Relaxed structures: P21/m HfSe3(001) on Pnma Ba3GeO(010)

6 cells of HfSe3(001) on 2 of Ba3GeO(010), with [010] along [101]; the film is strained by −0.7% and −4.5% in the plane and +2.5% along its normal. The learned potential PET-MAD placed the film on the substrate, for up to three pairs of terminations. DFT then relaxed up to 6 Å on each side of the interface, with the rest of the substrate held and the rest of the film rigid, and the same atoms of each slab alone.

The interface (60 Ba, 20 Ge, 36 Hf, 20 O and 108 Se atoms), relaxed in r2SCAN+rVV10:
244
Lattice="7.5074 7.5859 0 -7.5074 7.5859 0 0 0 69.12" pbc="T T F"
O -3.362 3.684 7.308
O -3.362 11.27 7.308
Ba -2.309 9.255 7.37
Ba 5.199 9.255 7.37
Ba -1.814 5.381 7.477
Ba -1.814 12.967 7.477
Ba 2.91 3.92 9.448
Ba 2.91 11.506 9.448
Ge -0.3 3.423 9.606
Ba -6.844 7.733 9.628
Ba 0.664 7.733 9.628
Ge -0.3 11.009 9.606
Ge -3.646 7.307 9.704
Ge 3.862 7.307 9.704
Ba -1.664 5.399 11.835
Ba -1.664 12.985 11.835
Ba -2.174 9.232 11.86
Ba 5.333 9.232 11.86
O -7.45 7.572 12.19
O 0.057 7.572 12.19
O 3.684 3.782 12.285
O 3.684 11.368 12.285
Ba 1.61 2.164 12.68
Ba -5.364 5.957 12.68
Ba 2.143 5.957 12.68
Ba 1.61 9.75 12.68
Ba -3.212 3.687 14.953
Ge 0.071 4.029 14.953
Ba -0.542 7.48 14.953
Ba 6.965 7.48 14.953
Ge -3.825 7.822 14.953
Ge 3.682 7.822 14.953
Ba -3.212 11.273 14.953
Ge 0.071 11.615 14.953
Ba 1.61 2.164 17.226
Ba -5.364 5.957 17.226
Ba 2.143 5.957 17.226
Ba 1.61 9.75 17.226
O 0 0 17.628
O -3.754 3.793 17.628
O 3.754 3.793 17.628
O 0 7.586 17.628
Ba -1.611 5.422 18.031
Ba -2.143 9.215 18.031
Ba 5.364 9.215 18.031
Ba -1.611 13.008 18.031
Ge -0.071 3.557 20.303
Ba 3.212 3.899 20.303
Ge -3.683 7.35 20.303
Ge 3.825 7.35 20.303
Ba -6.965 7.692 20.303
Ba 0.542 7.692 20.303
Ge -0.071 11.143 20.303
Ba 3.212 11.485 20.303
Ba -1.611 5.422 22.576
Ba -2.143 9.215 22.576
Ba 5.364 9.215 22.576
Ba -1.611 13.008 22.576
O 0 0 22.979
O -3.754 3.793 22.979
O 3.754 3.793 22.979
O 0 7.586 22.979
Ba 1.61 2.164 23.381
Ba -5.364 5.957 23.381
Ba 2.143 5.957 23.381
Ba 1.61 9.75 23.381
Ba -3.212 3.687 25.654
Ge 0.071 4.029 25.654
Ba -0.542 7.48 25.654
Ba 6.965 7.48 25.654
Ge -3.825 7.822 25.654
Ge 3.682 7.822 25.654
Ba -3.212 11.273 25.654
Ge 0.071 11.615 25.654
Ba 1.61 2.164 27.926
Ba -5.364 5.957 27.926
Ba 2.143 5.957 27.926
Ba 1.61 9.75 27.926
O 3.772 3.839 28.216
O 3.722 11.394 28.213
O 0.014 7.57 28.342
O 7.482 7.584 28.424
Ba -1.725 5.505 28.508
Ba -2.057 9.389 28.653
Ba 5.289 9.274 28.805
Ba -1.667 13.053 28.819
Ge -0.195 3.662 30.574
Ge -3.834 7.66 30.558
Ge 3.706 7.292 30.922
Ba 0.31 7.384 30.937
Ge 0.035 11.013 30.925
Ba -7.029 7.703 31.008
Ba 3.069 3.803 31.089
Ba -4.128 4.315 31.12
O 3.916 10.819 33.101
O -3.29 11.08 33.102
Ba -1.367 2.871 33.726
Ba -2.756 8.875 33.697
Ba -1.961 12.899 33.717
Ba 2.186 9.409 33.802
Se 1.619 7.155 36.215
Se 5.98 7.841 36.165
Se -0.293 9.077 36.191
Se 0.353 13.481 36.191
Se 0.957 2.797 36.258
Se -0.909 4.705 36.312
Se 3.438 5.306 36.269
Se -2.816 6.576 36.252
Se -4.705 8.453 36.278
Se 4.124 9.735 36.348
Se -2.177 10.951 36.328
Se 2.197 11.66 36.256
Hf 1.285 4.983 37.839
Hf -4.991 6.246 37.823
Hf 3.795 7.494 37.824
Hf -2.484 8.746 37.849
Hf 0.036 11.293 37.824
Hf -1.193 2.456 37.858
Se -3.1 4.349 38.879
Se -0.592 6.878 38.872
Se -6.857 8.133 38.867
Se 1.905 9.394 38.864
Se -4.353 10.664 38.879
Se -1.839 13.197 38.863
Se 0.036 3.721 39.871
Se 2.538 6.247 39.857
Se -3.736 7.497 39.861
Se 5.04 8.762 39.856
Se -1.217 10.027 39.854
Se 1.275 12.56 39.852
Hf -1.848 5.607 40.86
Hf 0.655 8.136 40.86
Hf -5.602 9.4 40.86
Hf 3.157 10.664 40.86
Hf -3.099 11.928 40.86
Hf -0.597 14.457 40.86
Se -0.223 1.344 42.525
Se -2.225 3.564 42.532
Se 2.28 3.873 42.525
Se -3.977 5.137 42.525
Se 0.277 6.092 42.532
Se 4.782 6.401 42.525
Se -5.979 7.357 42.532
Se -1.474 7.665 42.525
Se 2.78 8.621 42.532
Se -3.476 9.885 42.532
Se 1.028 10.194 42.525
Se -0.974 12.414 42.532
Se 0.043 3.797 45.862
Se -1.706 5.372 45.859
Se 2.545 6.326 45.862
Se -3.711 7.59 45.862
Se 0.796 7.901 45.859
Se 5.048 8.854 45.862
Se -5.46 9.165 45.859
Se -1.208 10.119 45.862
Se 3.299 10.429 45.859
Se -2.958 11.694 45.859
Se 1.294 12.647 45.862
Se -0.455 14.222 45.859
Hf -2.086 3.322 47.531
Hf 0.416 5.851 47.531
Hf -5.84 7.115 47.531
Hf 2.919 8.38 47.531
Hf -3.338 9.644 47.531
Hf -0.835 12.172 47.531
Se -0.207 1.423 48.499
Se 2.296 3.951 48.499
Se -3.96 5.215 48.499
Se 4.798 6.48 48.499
Se -1.458 7.744 48.499
Se 1.044 10.273 48.499
Se -0.829 4.581 49.539
Se 1.673 7.11 49.539
Se -4.583 8.374 49.539
Se 4.176 9.639 49.539
Se -2.081 10.903 49.539
Se 0.422 13.431 49.539
Hf 1.046 2.682 50.508
Hf 3.549 5.211 50.508
Hf -2.707 6.475 50.508
Hf 6.051 7.739 50.508
Hf -0.205 9.004 50.508
Hf 2.298 11.532 50.508
Se -1.082 2.212 52.173
Se -3.084 4.432 52.181
Se 1.42 4.741 52.173
Se -4.836 6.005 52.173
Se -0.582 6.961 52.181
Se 3.923 7.269 52.173
Se -6.838 8.225 52.181
Se -2.333 8.534 52.173
Se 1.921 9.489 52.181
Se -4.336 10.754 52.181
Se 0.169 11.062 52.173
Se -1.833 13.282 52.181
Se 1.188 2.447 55.507
Se -0.817 4.665 55.511
Se 3.69 4.976 55.507
Se -2.566 6.24 55.507
Se 1.686 7.194 55.511
Se 6.193 7.505 55.507
Se -4.57 8.458 55.511
Se -0.063 8.769 55.507
Se 4.188 9.723 55.511
Se -2.068 10.987 55.511
Se 2.439 11.298 55.507
Se 0.435 13.516 55.511
Hf -2.946 4.191 57.179
Hf -0.443 6.719 57.179
Hf -6.699 7.984 57.179
Hf 2.059 9.248 57.179
Hf -4.197 10.512 57.179
Hf -1.694 13.041 57.179
Se -1.066 2.292 58.151
Se 1.436 4.821 58.151
Se -4.82 6.085 58.151
Se 3.939 7.349 58.151
Se -2.318 8.614 58.151
Se 0.185 11.142 58.151
Se -1.693 5.453 59.184
Se 0.809 7.982 59.184
Se -5.447 9.246 59.184
Se 3.312 10.511 59.184
Se -2.944 11.775 59.184
Se -0.442 14.303 59.184
Hf 0.181 3.558 60.166
Hf 2.683 6.087 60.166
Hf -3.573 7.351 60.166
Hf 5.186 8.616 60.166
Hf -1.07 9.88 60.166
Hf 1.432 12.409 60.166
Se -0.219 1.467 61.815
Se -1.913 3.125 61.82
Se 2.283 3.996 61.815
Se -3.973 5.26 61.815
Se 0.59 5.654 61.82
Se 4.786 6.524 61.815
Se -5.666 6.918 61.82
Se -1.471 7.789 61.815
Se 3.092 8.182 61.82
Se -3.164 9.447 61.82
Se 1.032 10.317 61.815
Se -0.661 11.976 61.82

The strained slab of P21/m HfSe3(001) alone (36 Hf and 108 Se atoms), relaxed in r2SCAN+rVV10:
144
Lattice="7.5074 7.5859 0 -7.5074 7.5859 0 0 0 40.32" pbc="T T F"
Se 0.868 2.873 7.363
Se -0.815 4.538 7.363
Se 3.374 5.398 7.369
Se -2.886 6.666 7.363
Se 1.69 7.064 7.358
Se 5.872 7.931 7.361
Se -4.569 8.332 7.364
Se -0.38 9.191 7.369
Se 4.188 9.597 7.365
Se -2.063 10.857 7.358
Se 2.118 11.724 7.362
Se 0.435 13.39 7.365
Hf -1.225 2.441 9.024
Hf 1.278 4.969 9.024
Hf -4.978 6.234 9.024
Hf 3.78 7.498 9.024
Hf -2.476 8.762 9.024
Hf 0.026 11.291 9.024
Se -3.101 4.337 9.995
Se -0.598 6.866 9.995
Se -6.855 8.13 9.995
Se 1.904 9.395 9.995
Se -4.352 10.659 9.995
Se -1.85 13.188 9.995
Se 0.027 3.705 11.033
Se 2.529 6.234 11.033
Se -3.727 7.498 11.033
Se 5.032 8.762 11.033
Se -1.225 10.027 11.033
Se 1.278 12.555 11.033
Hf -1.85 5.599 12.003
Hf 0.652 8.128 12.003
Hf -5.604 9.392 12.003
Hf 3.155 10.657 12.003
Hf -3.101 11.921 12.003
Hf -0.599 14.45 12.003
Se -0.225 1.336 13.668
Se -2.227 3.556 13.675
Se 2.277 3.865 13.668
Se -3.979 5.129 13.668
Se 0.275 6.085 13.675
Se 4.78 6.394 13.668
Se -5.981 7.349 13.675
Se -1.476 7.658 13.668
Se 2.778 8.614 13.675
Se -3.479 9.878 13.675
Se 1.026 10.187 13.668
Se -0.976 12.406 13.675
Se 0.041 3.79 17.005
Se -1.709 5.365 17.002
Se 2.543 6.318 17.005
Se -3.713 7.582 17.005
Se 0.794 7.893 17.002
Se 5.046 8.847 17.005
Se -5.462 9.158 17.002
Se -1.211 10.111 17.005
Se 3.296 10.422 17.002
Se -2.96 11.686 17.002
Se 1.292 12.64 17.005
Se -0.457 14.215 17.002
Hf -2.089 3.315 18.674
Hf 0.414 5.843 18.674
Hf -5.842 7.108 18.674
Hf 2.916 8.372 18.674
Hf -3.34 9.636 18.674
Hf -0.837 12.165 18.674
Se -0.209 1.415 19.642
Se 2.293 3.944 19.642
Se -3.963 5.208 19.642
Se 4.796 6.472 19.642
Se -1.46 7.737 19.642
Se 1.042 10.265 19.642
Se -0.832 4.574 20.682
Se 1.671 7.103 20.682
Se -4.585 8.367 20.682
Se 4.173 9.631 20.682
Se -2.083 10.896 20.682
Se 0.42 13.424 20.682
Hf 1.044 2.675 21.651
Hf 3.547 5.203 21.651
Hf -2.71 6.468 21.651
Hf 6.049 7.732 21.651
Hf -0.207 8.996 21.651
Hf 2.295 11.525 21.651
Se -1.084 2.205 23.316
Se -3.087 4.425 23.323
Se 1.418 4.733 23.316
Se -4.838 5.998 23.316
Se -0.584 6.953 23.323
Se 3.92 7.262 23.316
Se -6.84 8.218 23.323
Se -2.336 8.526 23.316
Se 1.918 9.482 23.323
Se -4.338 10.746 23.323
Se 0.167 11.055 23.316
Se -1.835 13.275 23.323
Se 1.186 2.44 26.65
Se 3.688 4.969 26.65
Se -2.568 6.233 26.65
Se 6.191 7.497 26.65
Se -0.066 8.762 26.65
Se 2.437 11.29 26.65
Se -0.819 4.658 26.653
Se 1.684 7.187 26.653
Se -4.573 8.451 26.653
Se 4.186 9.715 26.653
Se -2.07 10.98 26.653
Se 0.432 13.508 26.653
Hf -2.948 4.183 28.322
Hf -0.446 6.712 28.322
Hf -6.702 7.976 28.322
Hf 2.057 9.24 28.322
Hf -4.199 10.505 28.322
Hf -1.697 13.033 28.322
Se -1.069 2.285 29.294
Se 1.434 4.813 29.294
Se -4.822 6.078 29.294
Se 3.936 7.342 29.294
Se -2.32 8.606 29.294
Se 0.183 11.135 29.294
Se -1.695 5.446 30.327
Se 0.807 7.974 30.327
Se -5.449 9.239 30.327
Se 3.31 10.503 30.327
Se -2.947 11.768 30.327
Se -0.444 14.296 30.327
Hf 0.178 3.551 31.309
Hf 2.681 6.08 31.309
Hf -3.575 7.344 31.309
Hf 5.183 8.608 31.309
Hf -1.073 9.873 31.309
Hf 1.43 12.401 31.309
Se -0.222 1.46 32.958
Se -1.915 3.118 32.963
Se 2.281 3.988 32.958
Se -3.975 5.253 32.958
Se 0.588 5.646 32.963
Se 4.783 6.517 32.958
Se -5.669 6.911 32.963
Se -1.473 7.781 32.958
Se 3.09 8.175 32.963
Se -3.166 9.439 32.963
Se 1.03 10.31 32.958
Se -0.664 11.968 32.963
